Relaxed surfaces of Nb (Im-3m)

Miller indices refer to the conventional cell with roughly a = 3.3 Å. A slab's termination, or an adsorbate's site, needn't be the most stable one. Unless it was free, the lattice is the bulk crystal's, which may come from another functional.

A (110) slab with H added as an adsorbate (HNb24), relaxed in RPBE with the first 12 atoms held:
25
Lattice="3.8431 5.435 0 -6.7255 2.7175 0 0 0 21.8403" pbc="T T F"
Nb 0 0 6.251
Nb -3.843 2.718 6.251
Nb -0.961 2.718 6.251
Nb 1.922 2.718 6.251
Nb -1.922 5.435 6.251
Nb 0.961 5.435 6.251
Nb -1.922 1.359 8.481
Nb 0.961 1.359 8.481
Nb -2.882 4.076 8.481
Nb 0 4.076 8.481
Nb 2.882 4.076 8.481
Nb -0.961 6.794 8.481
Nb -1.92 5.431 10.823
Nb -3.84 2.714 10.867
Nb -0.972 2.723 10.859
Nb 1.917 2.717 10.857
Nb 0.962 5.433 10.868
Nb -2.876 8.148 10.857
Nb -1.907 1.33 13.083
Nb 0.952 1.369 13.084
Nb -2.884 4.061 13.123
Nb -0.027 4.104 13.1
Nb -3.849 6.771 13.073
Nb -0.94 6.782 13.115
H -4.366 3.075 14.171

A (110) slab with H added as an adsorbate (HNb24), relaxed in RPBE with the first 12 atoms held:
25
Lattice="3.8431 5.435 0 -6.7255 2.7175 0 0 0 21.8403" pbc="T T F"
Nb 0 0 6.251
Nb -3.843 2.718 6.251
Nb -0.961 2.718 6.251
Nb 1.922 2.718 6.251
Nb -1.922 5.435 6.251
Nb 0.961 5.435 6.251
Nb -1.922 1.359 8.481
Nb 0.961 1.359 8.481
Nb -2.882 4.076 8.481
Nb 0 4.076 8.481
Nb 2.882 4.076 8.481
Nb -0.961 6.794 8.481
Nb 1.922 2.718 10.8
Nb 0 0 10.863
Nb -3.854 2.718 10.866
Nb -0.964 2.713 10.871
Nb -1.918 5.439 10.871
Nb 0.972 5.434 10.866
Nb -1.914 1.354 13.099
Nb 0.966 1.368 13.11
Nb -2.909 4.099 13.079
Nb 0.026 4.053 13.079
Nb -3.848 6.784 13.11
Nb -0.968 6.799 13.099
H 0 0 14.231

A (110) slab with S added as an adsorbate (Nb24S), relaxed in RPBE with the first 12 atoms held:
25
Lattice="3.8431 5.435 0 -6.7255 2.7175 0 0 0 21.8403" pbc="T T F"
Nb 0 0 6.251
Nb -3.843 2.718 6.251
Nb -0.961 2.718 6.251
Nb 1.922 2.718 6.251
Nb -1.922 5.435 6.251
Nb 0.961 5.435 6.251
Nb -1.922 1.359 8.481
Nb 0.961 1.359 8.481
Nb -2.882 4.076 8.481
Nb 0 4.076 8.481
Nb 2.882 4.076 8.481
Nb -0.961 6.794 8.481
Nb 1.922 2.718 10.786
Nb 0 0 10.866
Nb -3.836 2.703 10.869
Nb -0.963 2.712 10.866
Nb -1.918 5.44 10.866
Nb 0.954 5.449 10.868
Nb -2.871 4.048 13.052
Nb 2.838 4.019 13.108
Nb -5.721 4.133 13.108
Nb -0.011 4.104 13.051
Nb -1.909 1.32 13.174
Nb -0.975 6.833 13.173
S -0.002 0.001 14.824
